Relaxed surfaces of InAl2N3 (Cm)

Miller indices refer to the conventional cell with roughly a = 11.9 Å, b = 3.2 Å, c = 7.7 Å, beta = 104.8°. A slab's termination, or an adsorbate's site, needn't be the most stable one. Unless it was free, the lattice is the bulk crystal's, which may come from another functional.

A (010) slab (28 Al, 14 In and 42 N atoms), relaxed in r2SCAN+rVV10:
84
Lattice="7.7216 0 0 3.1617 11.5267 0 0 0 24.023" pbc="T T F"
N 3.922 9.557 6.868
N 7.971 5.91 7.026
In 3.222 11.496 7.046
In 3.787 3.779 7.092
N 4.611 1.899 7.206
N 1.486 1.429 7.318
N 5.057 5.35 7.356
Al 7.437 7.575 7.445
N 8.58 8.964 7.44
Al 3.187 0.863 7.538
Al 6.731 4.706 7.51
Al 2.6 8.502 7.462
In 1.595 5.788 8.646
In 5.202 9.573 8.571
N 6.407 0.146 8.664
Al 5.684 1.873 8.735
N 2.378 3.871 8.658
Al 1.089 2.541 8.762
N 7.024 3.333 8.808
Al 4.806 6.445 8.828
N 3.096 7.32 8.837
N 6.21 7.727 8.823
Al 8.346 10.211 8.815
N 6.667 11.124 8.86
In 7.712 0.062 10.347
In 3.668 3.815 10.347
N 7.996 5.933 10.345
N 3.978 9.672 10.323
Al 3.263 0.678 10.445
N 1.525 1.581 10.416
N 4.697 1.953 10.392
Al 6.787 4.466 10.439
N 5.103 5.409 10.437
Al 7.265 7.663 10.418
Al 2.692 8.342 10.434
N 8.609 9.11 10.447
N 6.419 0.169 12.011
Al 5.69 1.885 12.011
Al 1.128 2.569 12.011
N 7.035 3.338 12.011
N 2.393 3.918 12.011
In 9.287 5.831 12.011
Al 4.85 6.448 12.011
N 3.11 7.339 12.011
N 6.257 7.735 12.011
In 5.234 9.593 12.011
Al 8.374 10.225 12.011
N 6.69 11.171 12.011
Al 3.263 0.678 13.578
N 1.525 1.581 13.607
N 4.697 1.953 13.631
Al 6.787 4.466 13.584
N 5.103 5.409 13.586
Al 7.265 7.663 13.605
Al 2.692 8.342 13.589
N 8.609 9.11 13.576
In 7.712 0.062 13.676
In 3.668 3.815 13.676
N 7.996 5.933 13.678
N 3.978 9.672 13.7
N 7.024 3.333 15.215
Al 4.806 6.445 15.195
N 3.096 7.32 15.186
N 6.21 7.727 15.2
Al 8.346 10.211 15.208
N 6.667 11.124 15.163
Al 5.684 1.873 15.288
Al 1.089 2.541 15.261
N 6.407 0.146 15.359
N 2.378 3.871 15.364
In 1.595 5.788 15.377
In 5.202 9.573 15.452
Al 3.187 0.863 16.485
Al 6.731 4.706 16.513
Al 7.437 7.575 16.578
Al 2.6 8.502 16.561
N 8.58 8.964 16.583
N 1.486 1.429 16.705
N 5.057 5.35 16.667
N 4.611 1.899 16.817
In 3.787 3.779 16.93
N 7.971 5.91 16.997
In 3.222 11.496 16.977
N 3.922 9.557 17.155

A (111) slab (16 Al, 8 In and 24 N atoms), relaxed in r2SCAN+rVV10 with the first 24 atoms held:
48
Lattice="6.1903 0 0 -1.1305 8.2923 0 0 0 23.7821" pbc="T T F"
In 0.846 1.437 10.017
N 5.193 2.523 9.994
Al 2.571 4.162 10.009
N 0.888 5.187 10.005
In 4.174 6.894 9.968
N 2.386 8.088 10.015
Al 3.877 1.479 10.949
Al -0.516 4.147 10.935
N 3.996 5.007 10.852
Al 1.139 6.913 10.926
N -0.438 7.857 10.915
N 2.318 2.572 11.016
In 0.004 0.066 12.815
N 4.351 1.152 12.793
Al 1.73 2.791 12.807
N 0.046 3.816 12.803
In 3.333 5.523 12.766
N 1.544 6.716 12.813
N 3.155 3.636 13.65
Al 3.036 0.108 13.747
Al 4.833 2.776 13.733
Al 0.298 5.542 13.725
N 4.91 6.486 13.713
N 1.477 1.201 13.814
In 6.01 0.047 7.153
In 1.684 2.817 7.208
N 4.328 1.172 7.352
N -0.061 3.846 7.363
Al 3.328 5.557 7.531
N 1.83 6.508 7.46
N 4.894 6.396 7.926
N 1.512 0.904 7.996
Al 4.792 2.812 8.125
Al 0.388 5.495 8.094
Al 1.983 8.251 8.094
N 3.209 3.869 8.211
N 5.392 2.422 15.588
N 0.769 5.303 15.597
N 2.451 8.03 15.557
Al 0.925 1.412 15.68
In 2.585 4.121 15.75
In 4.263 6.889 15.785
Al 3.843 1.476 16.187
Al 5.58 4.193 16.221
Al 0.976 7.083 16.164
N -0.423 8.092 16.492
N 2.297 2.25 16.551
N 4.138 5.057 16.752

A (101) slab (16 Al, 8 In and 24 N atoms), relaxed in r2SCAN+rVV10 with the first 24 atoms held:
48
Lattice="3.2277 0 0 0 15.8528 0 0 0 23.8934" pbc="T T F"
N 1.614 0.812 9.977
Al 1.614 2.692 10.144
N 1.614 11.394 10.104
Al 1.614 13.233 10.127
Al 1.614 7.832 10.172
N 1.614 5.932 10.306
In 0 15.83 11.012
N 0 3.345 11.086
Al 0 5.315 11.094
N 0 8.407 11.064
In 0 10.546 11.109
N 0 13.681 11.106
N 0 6.088 12.784
N 0 0.818 12.911
Al 0 2.656 12.934
Al 0 7.968 12.952
Al 0 13.108 12.979
N 0 11.208 13.114
In 1.614 5.253 13.819
N 1.614 3.104 13.914
N 1.614 8.621 13.893
Al 1.614 10.591 13.901
N 1.614 13.683 13.872
In 1.614 15.822 13.916
N 0 11.639 7.113
N 0 6.129 7.171
N 0 0.576 7.45
Al 0 2.326 7.711
Al 0 7.807 7.685
Al 0 13.319 7.663
In 1.614 10.723 8.023
In 1.614 5.287 8.129
Al 1.614 0.06 8.2
N 1.614 3.118 8.244
N 1.614 8.513 8.316
N 1.614 13.997 8.361
N 1.614 11.397 15.671
Al 1.614 2.599 15.844
N 1.614 6.131 15.793
Al 1.614 7.997 15.776
Al 1.614 13.285 15.756
N 1.614 0.687 16.028
N 0 13.948 16.426
Al 0 15.725 16.48
N 0 3.159 16.554
N 0 8.474 16.567
In 0 10.494 16.61
In 0 5.184 16.68

A (313) slab (28 Al, 14 In and 42 N atoms), relaxed in r2SCAN+rVV10 with the first 36 atoms held:
84
Lattice="7.6912 0 0 -3.1831 11.5352 0 0 0 24.3389" pbc="T T F"
N 3.652 9.612 10.408
Al 4.536 0.626 10.538
N 3.266 1.955 10.517
N 2.583 5.417 10.539
In 4.473 11.533 10.494
N 6.216 1.594 10.575
In 4.067 3.876 10.578
Al 0.847 4.571 10.577
Al 0.473 7.677 10.565
Al 5.002 8.302 10.553
N -0.881 9.108 10.558
N -0.407 6 10.693
N 1.62 7.697 12.027
N 1.234 0.04 12.136
In 2.441 9.618 12.113
In 2.035 1.961 12.197
Al 6.507 2.656 12.196
N 0.551 3.502 12.158
Al -1.558 5.762 12.184
Al 2.971 6.386 12.172
N 4.778 7.193 12.177
Al -0.679 10.245 12.157
N 1.001 11.214 12.194
N 5.252 4.085 12.312
N -0.412 5.781 13.646
In 0.409 7.703 13.732
In 0.004 0.045 13.816
Al 4.475 0.74 13.815
N 6.211 1.587 13.777
Al 4.101 3.847 13.803
Al 0.939 4.471 13.791
N 2.746 5.278 13.796
Al 4.98 8.33 13.776
N -1.03 9.299 13.813
N 3.711 9.66 13.755
N 3.221 2.169 13.931
N -0.382 5.748 7.05
N 3.396 1.827 7.064
In 3.991 3.804 7.204
In 0.37 7.664 7.25
N -1.04 9.132 7.442
N 3.574 9.734 7.406
N 2.643 5.352 7.476
Al 4.715 0.734 7.631
N 6.438 1.271 7.59
Al 0.966 4.709 7.601
Al 4.319 11.37 7.566
Al 4.946 8.601 7.661
In 2.069 1.887 8.725
N -1.966 11.5 8.741
N 5.317 3.887 8.84
In -1.549 5.806 8.831
Al 6.603 2.551 8.929
Al 2.479 9.535 8.905
Al -0.617 10.179 8.922
N 0.593 3.488 8.974
Al 2.904 6.469 8.96
N 4.618 7.304 8.959
N 1.6 7.869 9.015
N 1.153 10.988 8.987
N 5.231 3.867 15.33
N 1.007 11.179 15.349
Al 6.595 2.565 15.386
N 0.703 3.339 15.376
Al 2.981 6.387 15.404
N 4.657 7.346 15.413
Al -0.687 10.336 15.442
Al 2.088 1.936 15.505
In -1.571 5.754 15.469
N 1.656 7.692 15.465
In 2.478 9.615 15.529
N 1.241 0.25 15.579
Al 4.582 0.876 16.691
Al 0.99 4.618 16.734
Al 5.06 8.65 16.718
Al 7.553 0.041 16.813
N 6.323 1.358 16.784
N 2.635 5.344 16.907
N -0.92 9.169 16.876
N 3.164 1.917 17.042
In 3.976 3.805 17.04
In 0.335 7.562 17.118
N 3.836 9.886 17.122
N -0.409 5.628 17.248

A (001) slab (8 Al, 4 In and 12 N atoms), relaxed in r2SCAN+rVV10 with the first 10 atoms held:
24
Lattice="3.2277 0 0 -1.6138 5.9762 0 0 0 28.7852" pbc="T T F"
In 1.614 5.931 11.601
Al 0 3.223 12.04
N 1.614 4.078 12.694
N 0 1.588 12.883
In 1.614 1.312 14.169
Al 1.614 4.452 14.617
N 0 5.379 15.134
N 1.614 2.837 15.628
Al 0 2.663 16.613
Al 0 5.877 17.006
Al 0 0.634 7.613
N 1.613 1.469 7.772
N 1.614 4.876 8.192
Al 0 4.636 9.086
Al 1.614 2.019 9.58
N 0 2.968 10.123
N 1.614 0.197 10.278
N 0 0.893 17.436
N 0 4.152 17.823
In 1.614 3.985 19.215
Al 0 1.225 19.297
N 1.614 1.984 19.884
N 1.614 5.666 20.462
In 1.614 0.497 21.569

A (101) slab (24 Al, 12 In and 36 N atoms), relaxed in r2SCAN+rVV10 with the first 24 atoms held:
72
Lattice="3.2277 0 0 0 15.8528 0 0 0 29.5078" pbc="T T F"
N 0 6.088 12.784
N 0 0.818 12.911
Al 0 2.656 12.934
Al 0 7.968 12.952
Al 0 13.108 12.979
N 0 11.208 13.114
In 1.614 5.253 13.819
N 1.614 3.104 13.914
N 1.614 8.621 13.893
Al 1.614 10.591 13.901
N 1.614 13.683 13.872
In 1.614 15.822 13.916
N 1.614 11.364 15.592
N 1.614 6.093 15.718
Al 1.614 7.932 15.742
Al 1.614 2.531 15.786
Al 1.614 13.244 15.759
N 1.614 0.631 15.921
In 0 10.529 16.626
Al 0 0.014 16.709
N 0 3.106 16.679
In 0 5.245 16.723
N 0 8.38 16.721
N 0 13.896 16.701
N 0 6.18 7.125
N 0 11.698 7.105
N 0 0.582 7.476
Al 0 7.829 7.725
Al 0 2.328 7.793
Al 0 13.346 7.754
In 1.614 5.293 8.036
In 1.614 10.736 7.957
Al 1.614 0.07 8.219
N 1.614 3.145 8.3
N 1.614 8.538 8.359
N 1.614 14.017 8.466
N 1.614 0.884 9.973
N 1.614 11.393 10.038
Al 1.614 2.753 10.239
N 1.614 5.934 10.21
Al 1.614 7.836 10.237
Al 1.614 13.216 10.248
In 0 0.011 10.985
Al 0 5.365 11.042
N 0 3.384 11.113
N 0 8.41 11.081
In 0 10.562 11.058
N 0 13.704 11.153
N 0 0.782 18.431
N 0 11.378 18.547
Al 0 13.231 18.548
Al 0 2.675 18.563
Al 0 7.809 18.56
N 0 5.904 18.756
N 1.614 8.381 19.375
N 1.614 3.319 19.454
Al 1.614 5.268 19.524
In 1.614 10.508 19.522
N 1.614 13.675 19.487
In 1.614 15.818 19.488
N 1.614 6.113 21.273
Al 1.614 7.998 21.28
N 1.614 0.861 21.45
Al 1.614 2.726 21.37
Al 1.614 13.169 21.419
N 1.614 11.261 21.63
N 0 8.672 21.942
N 0 3.219 22.145
Al 0 10.446 22.059
N 0 13.735 22.13
In 0 5.237 22.228
In 0 15.754 22.323

A (111) slab (24 Al, 12 In and 36 N atoms), relaxed in r2SCAN+rVV10 with the first 24 atoms held:
72
Lattice="6.1903 0 0 -1.1305 8.2923 0 0 0 29.3786" pbc="T T F"
In 0.004 0.066 12.815
N 4.351 1.152 12.793
Al 1.73 2.791 12.807
N 0.046 3.816 12.803
In 3.333 5.523 12.766
N 1.544 6.716 12.813
N 3.155 3.636 13.65
Al 3.036 0.108 13.747
Al 4.833 2.776 13.733
Al 0.298 5.542 13.725
N 4.91 6.486 13.713
N 1.477 1.201 13.814
Al 0.888 1.42 15.606
N 5.395 2.445 15.602
In 2.491 4.152 15.565
N 0.703 5.345 15.612
In 4.223 6.987 15.613
N 2.379 8.073 15.591
N 2.313 2.265 16.448
Al 3.991 1.405 16.531
Al -0.544 4.171 16.523
N 4.069 5.115 16.511
Al 1.064 7.029 16.545
N -0.495 8.122 16.612
In 6.033 0.019 7.123
In 1.706 2.817 7.195
N 4.368 1.149 7.403
N -0.042 3.825 7.435
N 1.857 6.483 7.515
Al 3.353 5.526 7.572
N 1.541 0.887 7.937
N 4.921 6.38 7.923
Al 0.408 5.481 8.147
Al 2.005 8.237 8.121
Al 4.805 2.791 8.189
N 3.216 3.839 8.245
In 0.869 1.436 9.935
In 4.18 6.936 9.941
N 5.219 2.504 10.071
Al 2.547 4.145 10.052
N 0.892 5.18 10.081
N 2.374 8.101 10.061
N 3.999 5.033 10.815
Al -0.505 4.141 10.943
Al 1.145 6.907 10.932
N -0.43 7.877 10.885
Al 3.89 1.469 10.961
N 2.316 2.548 11.011
Al 0.074 0.051 18.428
N 4.558 1.063 18.377
In 1.68 2.756 18.411
N -0.127 3.953 18.384
N 1.569 6.688 18.355
In 3.406 5.558 18.47
Al 3.138 0.035 19.231
Al 4.816 2.774 19.243
Al 0.24 5.646 19.227
N 1.466 0.896 19.342
N 3.232 3.701 19.418
N 4.889 6.746 19.39
N 5.292 2.549 21.14
N 0.776 5.28 21.068
N 2.591 7.967 21.111
Al 4.314 6.963 21.259
In 0.9 1.383 21.439
In 2.564 4.142 21.47
Al 5.483 4.341 21.675
Al 1.037 7.02 21.7
Al 3.904 1.443 21.757
N 4.1 5.351 22.067
N -0.5 7.773 22.145
N 2.492 2.291 22.397

A (010) slab (44 Al, 22 In and 66 N atoms), relaxed in r2SCAN+rVV10 with the first 36 atoms held:
132
Lattice="7.7216 0 0 3.1617 11.5267 0 0 0 30.4783" pbc="T T F"
In 7.698 0.054 13.625
Al 3.276 0.682 13.625
N 1.521 1.551 13.625
N 4.678 1.972 13.625
In 3.674 3.829 13.625
Al 6.784 4.439 13.625
N 5.111 5.415 13.625
N 7.954 5.92 13.625
Al 7.255 7.642 13.625
Al 2.697 8.312 13.625
N 8.602 9.081 13.625
N 3.942 9.666 13.625
N 6.373 0.157 15.239
Al 5.674 1.879 15.239
Al 1.116 2.549 15.239
N 7.021 3.317 15.239
N 2.361 3.902 15.239
In 9.279 5.817 15.239
Al 4.857 6.446 15.239
N 3.102 7.315 15.239
N 6.259 7.735 15.239
In 5.255 9.592 15.239
Al 8.365 10.202 15.239
N 6.692 11.178 15.239
In 7.698 0.054 16.853
Al 3.276 0.682 16.853
N 1.521 1.551 16.853
N 4.678 1.972 16.853
In 3.674 3.829 16.853
Al 6.784 4.439 16.853
N 5.111 5.415 16.853
N 7.954 5.92 16.853
Al 7.255 7.642 16.853
Al 2.697 8.312 16.853
N 8.602 9.081 16.853
N 3.942 9.666 16.853
N 3.893 9.525 6.857
N 7.94 5.885 7.022
In 3.192 11.464 7.038
In 3.765 3.75 7.083
N 4.586 1.871 7.206
N 1.46 1.389 7.331
N 5.031 5.319 7.38
Al 6.707 4.68 7.522
Al 7.411 7.548 7.455
Al 2.576 8.474 7.474
N 8.556 8.934 7.46
Al 3.164 0.835 7.553
N 2.352 3.843 8.643
In 9.295 5.761 8.634
In 5.183 9.551 8.55
N 6.379 0.121 8.655
Al 5.661 1.849 8.734
Al 1.066 2.512 8.768
N 7.002 3.305 8.816
Al 4.784 6.422 8.846
N 3.071 7.292 8.849
N 6.185 7.706 8.832
Al 8.324 10.185 8.832
N 6.645 11.098 8.879
In 7.69 0.042 10.331
In 3.651 3.798 10.324
N 7.97 5.912 10.328
N 3.948 9.65 10.293
N 1.507 1.554 10.427
N 4.675 1.936 10.389
Al 7.244 7.642 10.426
Al 2.671 8.317 10.447
Al 3.249 0.659 10.466
Al 6.768 4.443 10.452
N 5.086 5.39 10.461
N 8.588 9.085 10.471
N 6.388 0.153 11.982
Al 5.675 1.873 12.005
Al 1.117 2.549 12.019
N 7.022 3.317 12.026
N 2.374 3.899 11.979
In 9.269 5.81 11.98
Al 4.841 6.439 12.036
N 3.094 7.314 12.03
N 6.243 7.729 12.024
In 5.222 9.584 11.956
Al 8.361 10.203 12.038
N 6.679 11.161 12.047
Al 4.841 6.439 18.443
N 3.094 7.314 18.449
Al 8.361 10.203 18.44
N 6.679 11.161 18.431
N 6.388 0.153 18.497
Al 5.675 1.873 18.473
Al 1.117 2.549 18.459
N 7.022 3.317 18.452
N 2.374 3.899 18.499
In 9.269 5.81 18.498
N 6.243 7.729 18.454
In 5.222 9.584 18.522
Al 3.249 0.659 20.012
Al 6.768 4.443 20.026
N 5.086 5.39 20.017
Al 2.671 8.317 20.031
N 8.588 9.085 20.007
In 7.69 0.042 20.148
N 1.507 1.554 20.052
N 4.675 1.936 20.089
N 7.97 5.912 20.15
Al 7.244 7.642 20.052
In 3.651 3.798 20.154
N 3.948 9.65 20.186
Al 4.784 6.422 21.632
N 3.071 7.292 21.63
N 6.185 7.706 21.647
Al 8.324 10.185 21.646
N 6.645 11.098 21.599
Al 5.661 1.849 21.745
Al 1.066 2.512 21.711
N 7.002 3.305 21.662
N 6.379 0.121 21.823
N 2.352 3.843 21.835
In 9.295 5.761 21.844
In 5.183 9.551 21.928
Al 3.164 0.835 22.925
Al 6.707 4.68 22.956
Al 7.411 7.548 23.023
Al 2.576 8.474 23.005
N 8.556 8.934 23.018
N 1.46 1.389 23.147
N 5.031 5.319 23.098
N 4.586 1.871 23.273
In 3.765 3.75 23.396
In 3.192 11.464 23.44
N 7.94 5.885 23.456
N 3.893 9.525 23.621

A (313) slab (44 Al, 22 In and 66 N atoms), relaxed in r2SCAN+rVV10 with the first 40 atoms held:
132
Lattice="7.6912 0 0 -3.1831 11.5352 0 0 0 30.8149" pbc="T T F"
N 5.252 4.085 12.312
N -0.412 5.781 13.646
In 0.409 7.703 13.732
In 0.004 0.045 13.816
Al 4.475 0.74 13.815
N 6.211 1.587 13.777
Al 4.101 3.847 13.803
Al 0.939 4.471 13.791
N 2.746 5.278 13.796
Al 4.98 8.33 13.776
N -1.03 9.299 13.813
N 3.711 9.66 13.755
N 3.221 2.169 13.931
N 5.248 3.866 15.265
Al 2.069 1.931 15.422
Al 6.598 2.556 15.41
N 0.715 3.362 15.415
In 6.069 5.787 15.351
Al 2.949 6.415 15.395
N 4.629 7.384 15.432
N 1.679 7.744 15.374
In 2.48 9.665 15.435
Al -0.74 10.36 15.434
N 0.996 11.206 15.396
N 1.189 0.254 15.55
N 3.216 1.951 16.884
Al 0.038 0.016 17.041
Al 4.567 0.64 17.029
N 6.374 1.447 17.034
In 4.037 3.872 16.97
Al 0.917 4.499 17.014
N -0.353 5.829 16.993
N -1.036 9.291 17.015
N 2.597 5.468 17.051
In 0.448 7.75 17.054
Al 4.92 8.445 17.053
N 3.665 9.874 17.169
N 1.184 0.035 18.503
In 2.005 1.957 18.589
N 5.307 3.914 18.612
N 3.418 1.79 7.034
N -0.345 5.73 7.026
In 4.001 3.77 7.176
In 0.397 7.648 7.244
N 3.576 9.702 7.407
N 2.672 5.321 7.522
N -1.028 9.094 7.494
N 6.452 1.239 7.638
Al 0.987 4.696 7.629
Al 4.323 11.334 7.576
Al 4.725 0.713 7.669
Al 4.951 8.582 7.711
In 2.057 1.869 8.664
N -1.951 11.471 8.736
N 5.346 3.868 8.791
In -1.545 5.796 8.781
Al 2.483 9.518 8.913
Al 6.623 2.538 8.955
N 0.609 3.474 8.998
Al 2.918 6.451 9.002
N 4.631 7.285 9.01
N 1.609 7.847 9.019
Al -0.6 10.157 8.959
N 1.165 10.971 9.026
N 3.259 1.952 10.426
N 3.673 9.604 10.387
In 7.682 0.014 10.486
In 4.112 3.871 10.512
Al 0.464 7.644 10.548
Al 4.545 0.634 10.596
N 6.226 1.609 10.635
Al 0.871 4.56 10.627
N 2.603 5.396 10.597
N -0.425 5.966 10.637
Al 5.031 8.283 10.623
N -0.865 9.093 10.62
N 1.623 7.689 12.013
N 1.247 0.051 12.136
In 2.45 9.613 12.096
In 2.068 1.972 12.15
Al 6.513 2.661 12.221
N 0.56 3.494 12.18
Al -1.552 5.751 12.164
Al 2.979 6.376 12.191
N 4.785 7.185 12.207
Al -0.673 10.244 12.173
N 1.006 11.213 12.217
Al 6.576 2.576 18.609
N 0.561 3.543 18.634
Al 2.895 6.533 18.64
N 4.63 7.375 18.612
Al -0.644 10.259 18.63
N 1.16 11.061 18.632
In -1.572 5.832 18.695
Al 2.523 9.639 18.688
N 1.64 7.96 18.804
Al 4.554 0.651 20.198
N 6.232 1.62 20.234
Al 0.879 4.604 20.204
N 2.606 5.452 20.171
Al 5.02 8.353 20.207
N -0.869 9.154 20.223
N 3.648 9.656 20.191
In 0.008 0.037 20.261
N 3.238 1.958 20.283
In 4.074 3.882 20.292
Al 0.486 7.727 20.302
N -0.379 6.033 20.441
N 0.579 3.506 21.763
Al 2.985 6.421 21.809
N 4.784 7.198 21.811
N 1.619 7.722 21.814
Al 6.579 2.66 21.872
Al -0.621 10.246 21.864
N 1.049 11.205 21.861
N 1.239 0.01 21.984
N 5.321 4.102 22.04
Al -1.532 5.791 21.976
In 2.496 9.611 21.993
In 2.03 1.944 22.051
Al 0.963 4.735 23.107
Al 4.637 0.98 23.157
N 2.708 5.204 23.198
Al 5.074 8.468 23.176
N 6.356 1.481 23.299
Al 3.945 3.897 23.275
N -0.965 9.178 23.346
N -0.458 5.752 23.518
In 0.363 7.635 23.523
N 3.422 2.209 23.612
In 4.41 11.408 23.619
N 3.687 9.468 23.749
